Relaxed structures from a DFT study of the Σ51 (1 1 10)[1-10] symmetric tilt grain boundary in bcc Mo

They can include metastable forms and reference structures, such as a clean host or a free molecule. Learned potentials proposed many of the starting structures, and made any amorphous part.

The cleaved cell (Mo160), relaxed in r2SCAN:
160
Lattice="8.9117 0 0 0 11.2505 0 0 0 38.3029" pbc="T T F"
Mo 7.769 10.469 6.824
Mo 1.145 8.358 7.108
Mo 5.49 8.361 7.114
Mo 3.321 5.884 7.37
Mo 7.773 5.902 7.373
Mo 1.048 4.193 7.57
Mo 5.584 4.2 7.573
Mo 7.773 1.553 7.885
Mo 3.322 1.589 7.961
Mo 1.058 10.623 8.146
Mo 5.576 10.625 8.157
Mo 3.318 8.524 8.442
Mo 7.773 8.504 8.452
Mo 1.096 6.349 8.772
Mo 5.541 6.349 8.779
Mo 3.319 4.061 9.028
Mo 7.774 4.085 9.038
Mo 1.107 1.869 9.281
Mo 5.532 1.87 9.296
Mo 3.321 10.965 9.66
Mo 7.772 10.953 9.713
Mo 1.091 8.761 10.087
Mo 5.546 8.764 10.1
Mo 7.774 6.526 10.371
Mo 3.321 6.551 10.351
Mo 1.099 4.311 10.603
Mo 5.539 4.312 10.613
Mo 3.324 2.102 10.931
Mo 7.773 2.098 10.907
Mo 1.102 11.141 11.24
Mo 5.537 11.142 11.268
Mo 3.318 8.947 11.614
Mo 7.777 8.948 11.625
Mo 1.096 6.752 11.908
Mo 5.544 6.757 11.924
Mo 3.325 4.539 12.151
Mo 7.772 4.548 12.154
Mo 1.089 2.323 12.401
Mo 5.55 2.325 12.42
Mo 3.326 0.112 12.809
Mo 7.769 0.109 12.807
Mo 1.091 9.168 13.209
Mo 5.55 9.169 13.251
Mo 3.329 6.988 13.498
Mo 7.769 6.988 13.509
Mo 1.093 4.776 13.7
Mo 5.551 4.766 13.726
Mo 7.771 2.542 13.949
Mo 3.33 2.539 13.956
Mo 1.095 0.305 14.292
Mo 5.548 0.303 14.394
Mo 3.327 9.358 14.807
Mo 7.774 9.363 14.813
Mo 1.095 7.193 15.075
Mo 5.551 7.237 15.122
Mo 7.774 5.01 15.249
Mo 3.329 5.009 15.251
Mo 1.095 2.769 15.402
Mo 5.551 2.71 15.475
Mo 3.336 0.489 15.874
Mo 7.759 0.494 15.859
Mo 1.098 9.515 16.376
Mo 3.343 7.405 16.722
Mo 7.765 7.402 16.724
Mo 5.555 9.734 16.708
Mo 1.098 5.21 16.796
Mo 5.552 5.206 16.806
Mo 3.308 2.974 16.916
Mo 7.796 2.981 16.914
Mo 1.087 0.731 17.179
Mo 3.184 9.714 18.328
Mo 7.936 9.708 18.329
Mo 4.277 0.706 18.363
Mo 6.865 0.706 18.369
Mo 1.097 3.116 18.365
Mo 5.555 3.084 18.359
Mo 3.331 5.288 18.369
Mo 7.78 5.288 18.367
Mo 1.101 7.497 18.368
Mo 5.555 7.548 18.364
Mo 1.103 0.71 19.562
Mo 3.314 2.97 19.832
Mo 7.802 2.971 19.835
Mo 1.102 5.209 19.94
Mo 5.558 5.204 19.934
Mo 3.346 7.402 20.019
Mo 7.77 7.401 20.02
Mo 5.56 9.722 20.076
Mo 1.104 9.509 20.388
Mo 3.354 0.481 20.863
Mo 7.765 0.479 20.869
Mo 5.559 2.701 21.241
Mo 1.104 2.768 21.318
Mo 3.338 5.005 21.481
Mo 7.78 5.006 21.481
Mo 5.56 7.237 21.607
Mo 1.104 7.192 21.663
Mo 3.339 9.357 21.916
Mo 7.783 9.356 21.917
Mo 5.56 0.292 22.345
Mo 1.106 0.297 22.441
Mo 3.34 2.529 22.803
Mo 7.781 2.529 22.803
Mo 1.105 4.772 23.039
Mo 5.561 4.756 23.018
Mo 3.343 6.978 23.247
Mo 7.779 6.977 23.249
Mo 5.561 9.158 23.524
Mo 1.105 9.147 23.566
Mo 3.338 0.096 23.932
Mo 7.785 0.097 23.933
Mo 1.105 2.31 24.306
Mo 5.561 2.311 24.286
Mo 3.339 4.542 24.574
Mo 7.785 4.542 24.574
Mo 1.106 6.75 24.833
Mo 5.562 6.758 24.805
Mo 3.336 8.945 25.096
Mo 7.788 8.945 25.096
Mo 1.107 11.141 25.497
Mo 5.562 11.14 25.477
Mo 3.337 2.101 25.858
Mo 7.788 2.101 25.858
Mo 1.106 4.311 26.144
Mo 5.563 4.318 26.133
Mo 3.333 6.528 26.399
Mo 7.791 6.528 26.399
Mo 1.107 8.724 26.721
Mo 5.562 8.728 26.693
Mo 3.327 10.924 27.041
Mo 7.798 10.924 27.041
Mo 1.107 1.885 27.356
Mo 5.563 1.88 27.365
Mo 3.33 4.082 27.687
Mo 7.796 4.082 27.687
Mo 5.563 6.292 27.936
Mo 1.107 6.318 27.957
Mo 3.337 8.537 28.219
Mo 7.789 8.537 28.219
Mo 1.107 10.743 28.646
Mo 5.563 10.731 28.588
Mo 3.321 1.649 28.997
Mo 7.806 1.649 28.996
Mo 1.107 3.836 29.267
Mo 5.563 3.86 29.252
Mo 3.327 6.126 29.533
Mo 7.799 6.126 29.533
Mo 1.108 8.307 29.876
Mo 5.563 8.283 29.861
Mo 3.37 10.407 30.151
Mo 7.757 10.407 30.15
Mo 1.109 1.379 30.33
Mo 5.564 1.336 30.399
Mo 3.382 3.965 30.724
Mo 7.743 3.964 30.724
Mo 1.108 5.646 30.935
Mo 5.564 5.67 30.932
Mo 3.278 8.136 31.197
Mo 7.847 8.136 31.196
Mo 5.564 10.249 31.478

The cleaved cell (Mo160), relaxed in r2SCAN:
160
Lattice="8.9117 0 0 0 11.2505 0 0 0 38.3029" pbc="T T F"
Mo 1.138 10.038 6.821
Mo 5.593 10.04 6.822
Mo 3.366 8.261 7.067
Mo 7.82 8.263 7.067
Mo 1.137 5.675 7.383
Mo 5.593 5.678 7.389
Mo 3.364 3.961 7.603
Mo 7.821 3.96 7.603
Mo 1.137 1.335 7.936
Mo 5.592 1.336 7.942
Mo 3.367 10.452 8.179
Mo 7.818 10.453 8.179
Mo 1.136 8.258 8.495
Mo 5.592 8.258 8.5
Mo 3.364 6.098 8.794
Mo 7.82 6.098 8.794
Mo 1.136 3.846 9.053
Mo 5.591 3.845 9.054
Mo 3.364 1.646 9.335
Mo 7.819 1.646 9.335
Mo 1.135 10.737 9.731
Mo 5.591 10.736 9.736
Mo 3.365 8.515 10.104
Mo 7.818 8.515 10.104
Mo 1.135 6.274 10.392
Mo 5.591 6.276 10.398
Mo 3.365 4.072 10.633
Mo 7.816 4.072 10.633
Mo 1.134 1.874 10.957
Mo 5.59 1.873 10.969
Mo 3.365 10.917 11.288
Mo 7.816 10.916 11.288
Mo 1.134 8.713 11.629
Mo 5.59 8.718 11.643
Mo 3.366 6.517 11.931
Mo 7.814 6.517 11.931
Mo 1.134 4.312 12.18
Mo 5.59 4.309 12.187
Mo 3.362 2.094 12.473
Mo 7.817 2.094 12.473
Mo 1.134 11.129 12.84
Mo 5.589 11.133 12.863
Mo 3.363 8.934 13.232
Mo 7.816 8.934 13.231
Mo 1.133 6.742 13.503
Mo 5.589 6.748 13.522
Mo 3.364 4.532 13.754
Mo 7.813 4.532 13.753
Mo 1.133 2.299 14.02
Mo 5.588 2.3 14.044
Mo 3.366 0.087 14.394
Mo 7.81 0.087 14.393
Mo 1.132 9.145 14.775
Mo 5.589 9.149 14.813
Mo 3.369 6.97 15.081
Mo 7.807 6.97 15.081
Mo 5.587 4.747 15.31
Mo 1.132 4.761 15.29
Mo 3.367 2.521 15.529
Mo 7.807 2.522 15.528
Mo 1.131 0.292 15.887
Mo 5.587 0.282 15.993
Mo 3.364 9.348 16.412
Mo 7.81 9.347 16.41
Mo 1.132 7.181 16.669
Mo 5.586 7.227 16.723
Mo 3.366 4.994 16.848
Mo 7.805 4.995 16.848
Mo 1.13 2.759 17.01
Mo 5.586 2.69 17.09
Mo 3.376 0.474 17.461
Mo 7.797 0.472 17.456
Mo 1.131 9.501 17.946
Mo 3.375 7.392 18.311
Mo 7.796 7.391 18.309
Mo 5.586 9.716 18.265
Mo 1.129 5.201 18.389
Mo 5.585 5.194 18.396
Mo 3.34 2.965 18.499
Mo 7.828 2.964 18.497
Mo 1.128 0.702 18.77
Mo 4.298 0.694 19.964
Mo 6.891 0.696 19.962
Mo 1.125 3.103 19.966
Mo 5.583 3.07 19.971
Mo 3.36 5.278 19.961
Mo 7.807 5.277 19.963
Mo 1.129 7.49 19.965
Mo 5.584 7.54 19.965
Mo 3.212 9.706 19.98
Mo 7.964 9.701 19.982
Mo 1.121 0.711 21.152
Mo 3.336 2.963 21.416
Mo 7.824 2.967 21.418
Mo 1.127 5.197 21.53
Mo 5.579 5.199 21.524
Mo 3.367 7.394 21.61
Mo 7.794 7.389 21.609
Mo 5.582 9.717 21.632
Mo 1.122 9.501 21.974
Mo 3.365 0.474 22.46
Mo 7.788 0.48 22.471
Mo 5.579 2.698 22.855
Mo 1.123 2.753 22.928
Mo 3.356 4.995 23.077
Mo 7.801 4.998 23.08
Mo 5.577 7.223 23.211
Mo 1.124 7.18 23.257
Mo 3.356 9.346 23.515
Mo 7.801 9.35 23.512
Mo 5.575 0.287 23.936
Mo 1.123 0.291 24.039
Mo 3.358 2.523 24.378
Mo 7.796 2.525 24.379
Mo 1.122 4.761 24.62
Mo 5.577 4.754 24.604
Mo 3.359 6.976 24.831
Mo 7.793 6.974 24.82
Mo 1.119 9.152 25.141
Mo 5.576 9.159 25.1
Mo 3.352 0.095 25.528
Mo 7.799 0.095 25.525
Mo 1.118 2.308 25.929
Mo 5.576 2.304 25.914
Mo 3.354 4.527 26.176
Mo 7.799 4.536 26.172
Mo 1.12 6.742 26.417
Mo 5.572 6.741 26.411
Mo 3.361 8.928 26.693
Mo 7.785 8.931 26.699
Mo 1.138 11.119 27.092
Mo 5.563 11.122 27.056
Mo 3.366 2.075 27.401
Mo 7.791 2.079 27.417
Mo 1.125 4.297 27.707
Mo 5.569 4.323 27.716
Mo 3.35 6.546 27.975
Mo 7.798 6.518 27.958
Mo 1.115 8.738 28.267
Mo 5.577 8.739 28.298
Mo 7.797 10.934 28.607
Mo 3.356 10.934 28.679
Mo 5.574 1.849 29.047
Mo 1.141 1.856 29.041
Mo 3.35 4.044 29.307
Mo 7.796 4.075 29.289
Mo 1.11 6.305 29.536
Mo 5.573 6.313 29.552
Mo 3.272 8.485 29.819
Mo 7.837 8.494 29.857
Mo 5.673 10.68 30.088
Mo 1.059 10.626 30.198
Mo 3.291 1.569 30.372
Mo 7.83 1.557 30.448
Mo 1.097 4.158 30.74
Mo 5.593 4.164 30.726
Mo 3.287 5.921 30.931
Mo 7.82 5.912 30.943
Mo 1.182 8.293 31.212
Mo 7.818 10.485 31.482
